Relaxed structures from a DFT study of the reaction NH3(g) → NH2* + H* (dissociative adsorption; NH2 goes to the Si atom and H to the Ge atom) at neighbouring atoms of two dimers in one row (bare Si and bare Ge) on clean Si(001)-2×1

They can include metastable forms and reference structures, such as a clean host or a free molecule. Learned potentials proposed many of the starting structures, and made any amorphous part.

A slab (GeH35NSi111), relaxed in r2SCAN+rVV10 with the first 64 atoms held:
148
Lattice="15.3748 0 0 0 15.3748 0 0 0 25" pbc="T T F"
H 1.922 0.789 6
H 5.766 0.789 6
H 9.609 0.789 6
H 13.453 0.789 6
H 1.922 3.055 6
H 5.766 3.055 6
H 9.609 3.055 6
H 13.453 3.055 6
H 1.922 4.633 6
H 5.766 4.633 6
H 9.609 4.633 6
H 13.453 4.633 6
H 1.922 6.899 6
H 5.766 6.899 6
H 9.609 6.899 6
H 13.453 6.899 6
H 1.922 8.476 6
H 5.766 8.476 6
H 9.609 8.476 6
H 13.453 8.476 6
H 1.922 10.742 6
H 5.766 10.742 6
H 9.609 10.742 6
H 13.453 10.742 6
H 1.922 12.32 6
H 5.766 12.32 6
H 9.609 12.32 6
H 13.453 12.32 6
H 1.922 14.586 6
H 5.766 14.586 6
H 9.609 14.586 6
H 13.453 14.586 6
Si 1.922 1.922 6.968
Si 5.766 1.922 6.968
Si 9.609 1.922 6.968
Si 13.453 1.922 6.968
Si 1.922 5.766 6.968
Si 5.766 5.766 6.968
Si 9.609 5.766 6.968
Si 13.453 5.766 6.968
Si 1.922 9.609 6.968
Si 5.766 9.609 6.968
Si 9.609 9.609 6.968
Si 13.453 9.609 6.968
Si 1.922 13.453 6.968
Si 5.766 13.453 6.968
Si 9.609 13.453 6.968
Si 13.453 13.453 6.968
Si 0 1.922 8.327
Si 3.844 1.922 8.327
Si 7.687 1.922 8.327
Si 11.531 1.922 8.327
Si 0 5.766 8.327
Si 3.844 5.766 8.327
Si 7.687 5.766 8.327
Si 11.531 5.766 8.327
Si 0 9.609 8.327
Si 3.844 9.609 8.327
Si 7.687 9.609 8.327
Si 11.531 9.609 8.327
Si 0 13.453 8.327
Si 3.844 13.453 8.327
Si 7.687 13.453 8.327
Si 11.531 13.453 8.327
Si 3.91 0 9.683
Si 7.67 0.001 9.687
Si 11.587 -0.001 9.683
Si 15.359 0.001 9.684
Si 3.863 3.844 9.687
Si 7.629 3.844 9.686
Si 11.545 3.844 9.686
Si 15.309 3.844 9.682
Si 3.91 7.687 9.683
Si 7.669 7.686 9.686
Si 11.587 7.688 9.683
Si 15.359 7.687 9.683
Si 3.865 11.531 9.685
Si 7.622 11.531 9.68
Si 11.546 11.531 9.682
Si 15.311 11.531 9.677
Si 1.955 0 10.94
Si 1.89 3.843 10.938
Si 1.955 7.687 10.94
Si 9.633 7.693 10.948
Si 1.892 11.531 10.931
Si 9.576 11.531 10.935
Si 9.633 15.369 10.949
Si 9.582 3.844 10.953
Si 13.48 0.004 11.133
Si 5.741 3.844 11.146
Si 13.422 3.843 11.141
Si 5.794 7.689 11.147
Si 13.48 7.683 11.132
Si 5.74 11.531 11.145
Si 13.426 11.531 11.131
Si 5.794 15.372 11.147
Si 1.923 1.923 12.267
Si 9.614 1.918 12.278
Si 1.923 5.764 12.266
Si 9.614 5.77 12.277
Si 1.924 9.614 12.262
Si 9.605 9.616 12.263
Si 1.924 13.448 12.262
Si 9.606 13.446 12.264
Si 13.451 1.92 12.547
Si 13.451 5.767 12.548
Si 13.448 9.605 12.531
Si 13.448 13.457 12.532
Si 5.773 1.922 12.556
Si 5.773 5.765 12.557
Si 5.778 9.611 12.557
Si 5.778 13.45 12.558
Si 3.739 1.82 13.803
Si 11.433 1.808 13.815
Si 0.103 2.03 13.798
Si 7.801 2.028 13.817
Si 0.103 5.656 13.798
Si 7.802 5.658 13.817
Si 3.738 5.87 13.803
Si 11.433 5.881 13.815
Si 3.737 9.512 13.803
Si 11.409 9.532 13.754
Si 0.098 9.713 13.783
Si 7.806 9.723 13.815
Si 0.099 13.347 13.783
Si 7.806 13.338 13.815
Si 11.41 13.53 13.756
Si 3.737 13.552 13.803
Si 0.983 -0.001 14.529
Si 2.843 3.845 14.537
Si 10.557 3.844 14.549
Si 0.984 7.687 14.528
Si 8.687 7.695 14.518
Si 8.686 15.366 14.518
Si 2.84 11.532 14.555
Si 10.746 11.531 14.793
Si 3.205 -0.001 15.249
Si 3.204 7.69 15.248
Si 10.911 7.721 15.238
Si 10.91 15.342 15.237
Si 0.618 3.843 15.262
Si 8.335 3.843 15.268
Si 0.592 11.53 15.255
Ge 8.33 11.53 15.409
H 12.695 11.537 16.378
N 11.681 11.523 16.508
H 11.448 10.684 17.039
H 11.427 12.339 17.063

A slab (GeH37NSi111), relaxed in r2SCAN+rVV10 with the first 64 atoms held:
150
Lattice="15.3748 0 0 0 15.3748 0 0 0 25" pbc="T T F"
H 1.922 0.789 6
H 5.766 0.789 6
H 9.609 0.789 6
H 13.453 0.789 6
H 1.922 3.055 6
H 5.766 3.055 6
H 9.609 3.055 6
H 13.453 3.055 6
H 1.922 4.633 6
H 5.766 4.633 6
H 9.609 4.633 6
H 13.453 4.633 6
H 1.922 6.899 6
H 5.766 6.899 6
H 9.609 6.899 6
H 13.453 6.899 6
H 1.922 8.476 6
H 5.766 8.476 6
H 9.609 8.476 6
H 13.453 8.476 6
H 1.922 10.742 6
H 5.766 10.742 6
H 9.609 10.742 6
H 13.453 10.742 6
H 1.922 12.32 6
H 5.766 12.32 6
H 9.609 12.32 6
H 13.453 12.32 6
H 1.922 14.586 6
H 5.766 14.586 6
H 9.609 14.586 6
H 13.453 14.586 6
Si 1.922 1.922 6.968
Si 5.766 1.922 6.968
Si 9.609 1.922 6.968
Si 13.453 1.922 6.968
Si 1.922 5.766 6.968
Si 5.766 5.766 6.968
Si 9.609 5.766 6.968
Si 13.453 5.766 6.968
Si 1.922 9.609 6.968
Si 5.766 9.609 6.968
Si 9.609 9.609 6.968
Si 13.453 9.609 6.968
Si 1.922 13.453 6.968
Si 5.766 13.453 6.968
Si 9.609 13.453 6.968
Si 13.453 13.453 6.968
Si 0 1.922 8.327
Si 3.844 1.922 8.327
Si 7.687 1.922 8.327
Si 11.531 1.922 8.327
Si 0 5.766 8.327
Si 3.844 5.766 8.327
Si 7.687 5.766 8.327
Si 11.531 5.766 8.327
Si 0 9.609 8.327
Si 3.844 9.609 8.327
Si 7.687 9.609 8.327
Si 11.531 9.609 8.327
Si 0 13.453 8.327
Si 3.844 13.453 8.327
Si 7.687 13.453 8.327
Si 11.531 13.453 8.327
Si 3.904 0.003 9.678
Si 7.675 0.001 9.688
Si 11.587 0 9.688
Si 15.353 0 9.687
Si 3.864 3.843 9.687
Si 7.63 3.845 9.687
Si 11.544 3.842 9.687
Si 15.315 3.842 9.679
Si 3.904 7.686 9.677
Si 7.665 7.688 9.681
Si 11.584 7.689 9.683
Si 15.355 7.687 9.684
Si 3.864 11.531 9.685
Si 7.637 11.529 9.685
Si 11.553 11.53 9.684
Si 15.314 11.532 9.679
Si 1.951 0 10.939
Si 1.892 3.843 10.94
Si 1.951 7.687 10.937
Si 9.627 7.698 10.942
Si 1.893 11.532 10.937
Si 9.583 3.851 10.957
Si 9.593 11.517 10.95
Si 9.636 15.371 10.961
Si 5.79 0.01 11.132
Si 5.741 3.847 11.144
Si 13.429 3.836 11.132
Si 5.785 7.68 11.133
Si 13.475 7.69 11.135
Si 5.745 11.53 11.136
Si 13.432 11.535 11.137
Si 13.476 15.372 11.147
Si 1.92 1.922 12.267
Si 9.605 1.925 12.291
Si 1.926 5.767 12.265
Si 9.578 5.782 12.262
Si 1.921 9.61 12.263
Si 9.61 9.603 12.279
Si 9.641 13.438 12.266
Si 1.921 13.453 12.266
Si 13.467 5.758 12.529
Si 5.761 9.604 12.535
Si 13.457 9.611 12.54
Si 5.752 13.463 12.529
Si 5.767 1.925 12.554
Si 13.45 1.922 12.553
Si 5.78 5.764 12.554
Si 13.444 13.452 12.557
Si 7.79 13.439 13.749
Si 3.736 1.818 13.802
Si 11.429 1.812 13.825
Si 0.105 2.025 13.803
Si 7.784 2.049 13.832
Si 0.11 5.657 13.799
Si 7.812 5.729 13.801
Si 11.431 5.799 13.753
Si 3.745 5.873 13.796
Si 3.738 9.502 13.792
Si 7.792 9.584 13.768
Si 11.424 9.602 13.777
Si 0.107 9.719 13.797
Si 0.104 13.342 13.799
Si 11.41 13.502 13.805
Si 3.736 13.565 13.801
Si 8.715 0.046 14.545
Si 2.854 3.849 14.534
Si 10.493 3.817 14.543
Si 0.988 7.689 14.535
Si 2.853 11.532 14.528
Si 0.986 15.37 14.538
Si 8.367 7.679 15.028
Si 10.781 7.687 15
Ge 8.432 11.521 15.036
Si 10.874 11.54 14.997
Si 8.28 3.886 15.248
Si 10.93 15.349 15.239
Si 3.211 0.003 15.259
Si 0.63 3.843 15.256
Si 3.216 7.688 15.253
Si 0.631 11.53 15.262
H 11.34 7.66 16.385
H 11.397 11.522 16.394
H 7.851 11.559 16.455
N 7.81 7.835 16.656
H 6.852 8.115 16.81
H 8.076 7.13 17.329

A slab (GeH35NSi111), relaxed in r2SCAN+rVV10 with the first 64 atoms held:
148
Lattice="15.3748 0 0 0 15.3748 0 0 0 25" pbc="T T F"
H 1.922 0.789 6
H 5.766 0.789 6
H 9.609 0.789 6
H 13.453 0.789 6
H 1.922 3.055 6
H 5.766 3.055 6
H 9.609 3.055 6
H 13.453 3.055 6
H 1.922 4.633 6
H 5.766 4.633 6
H 9.609 4.633 6
H 13.453 4.633 6
H 1.922 6.899 6
H 5.766 6.899 6
H 9.609 6.899 6
H 13.453 6.899 6
H 1.922 8.476 6
H 5.766 8.476 6
H 9.609 8.476 6
H 13.453 8.476 6
H 1.922 10.742 6
H 5.766 10.742 6
H 9.609 10.742 6
H 13.453 10.742 6
H 1.922 12.32 6
H 5.766 12.32 6
H 9.609 12.32 6
H 13.453 12.32 6
H 1.922 14.586 6
H 5.766 14.586 6
H 9.609 14.586 6
H 13.453 14.586 6
Si 1.922 1.922 6.968
Si 5.766 1.922 6.968
Si 9.609 1.922 6.968
Si 13.453 1.922 6.968
Si 1.922 5.766 6.968
Si 5.766 5.766 6.968
Si 9.609 5.766 6.968
Si 13.453 5.766 6.968
Si 1.922 9.609 6.968
Si 5.766 9.609 6.968
Si 9.609 9.609 6.968
Si 13.453 9.609 6.968
Si 1.922 13.453 6.968
Si 5.766 13.453 6.968
Si 9.609 13.453 6.968
Si 13.453 13.453 6.968
Si 0 1.922 8.327
Si 3.844 1.922 8.327
Si 7.687 1.922 8.327
Si 11.531 1.922 8.327
Si 0 5.766 8.327
Si 3.844 5.766 8.327
Si 7.687 5.766 8.327
Si 11.531 5.766 8.327
Si 0 9.609 8.327
Si 3.844 9.609 8.327
Si 7.687 9.609 8.327
Si 11.531 9.609 8.327
Si 0 13.453 8.327
Si 3.844 13.453 8.327
Si 7.687 13.453 8.327
Si 11.531 13.453 8.327
Si 3.902 0.003 9.677
Si 7.671 0.001 9.685
Si 11.585 0 9.688
Si 15.354 0.001 9.686
Si 3.863 3.843 9.685
Si 7.627 3.845 9.685
Si 11.544 3.843 9.686
Si 15.315 3.842 9.678
Si 3.905 7.686 9.676
Si 7.669 7.688 9.685
Si 11.583 7.69 9.686
Si 15.357 7.687 9.683
Si 3.864 11.531 9.684
Si 7.641 11.528 9.689
Si 11.552 11.529 9.686
Si 15.315 11.532 9.679
Si 1.95 0.001 10.939
Si 1.892 3.843 10.939
Si 1.952 7.686 10.937
Si 1.894 11.533 10.938
Si 9.58 3.847 10.952
Si 9.63 7.692 10.955
Si 9.596 11.512 10.962
Si 9.631 15.368 10.957
Si 5.787 0.013 11.129
Si 13.476 0.001 11.144
Si 5.739 3.847 11.142
Si 13.43 3.836 11.13
Si 5.785 7.679 11.132
Si 13.478 7.688 11.134
Si 5.745 11.532 11.135
Si 13.434 11.538 11.136
Si 1.92 1.922 12.267
Si 9.602 1.921 12.282
Si 1.926 5.766 12.265
Si 9.575 5.773 12.271
Si 1.924 9.609 12.261
Si 9.606 9.596 12.301
Si 9.635 13.438 12.27
Si 1.92 13.454 12.265
Si 13.477 5.758 12.528
Si 5.756 9.605 12.531
Si 13.471 9.611 12.535
Si 5.748 13.467 12.525
Si 5.766 1.925 12.552
Si 13.452 1.925 12.552
Si 5.777 5.763 12.552
Si 13.449 13.456 12.553
Si 7.782 13.447 13.749
Si 3.737 1.817 13.802
Si 11.425 1.821 13.812
Si 0.106 2.03 13.804
Si 7.783 2.053 13.826
Si 0.115 5.655 13.803
Si 7.805 5.723 13.802
Si 11.445 5.797 13.756
Si 3.745 5.872 13.795
Si 3.738 9.502 13.792
Si 7.776 9.583 13.776
Si 11.453 9.606 13.786
Si 0.114 9.718 13.799
Si 0.105 13.348 13.799
Si 11.42 13.524 13.799
Si 3.736 13.569 13.8
Si 0.99 0 14.537
Si 8.714 0.052 14.539
Si 2.854 3.847 14.535
Si 10.495 3.825 14.541
Si 0.993 7.688 14.537
Si 2.859 11.534 14.527
Si 10.753 7.686 14.938
Si 10.855 11.552 14.935
Si 8.345 7.675 15.026
Ge 8.421 11.526 15.032
Si 8.28 3.884 15.25
Si 10.929 15.365 15.237
Si 3.215 0.005 15.263
Si 0.631 3.843 15.265
Si 3.222 7.687 15.255
Si 0.637 11.534 15.255
H 7.862 11.568 16.458
N 7.797 7.822 16.656
H 6.839 8.1 16.816
H 8.07 7.117 17.326
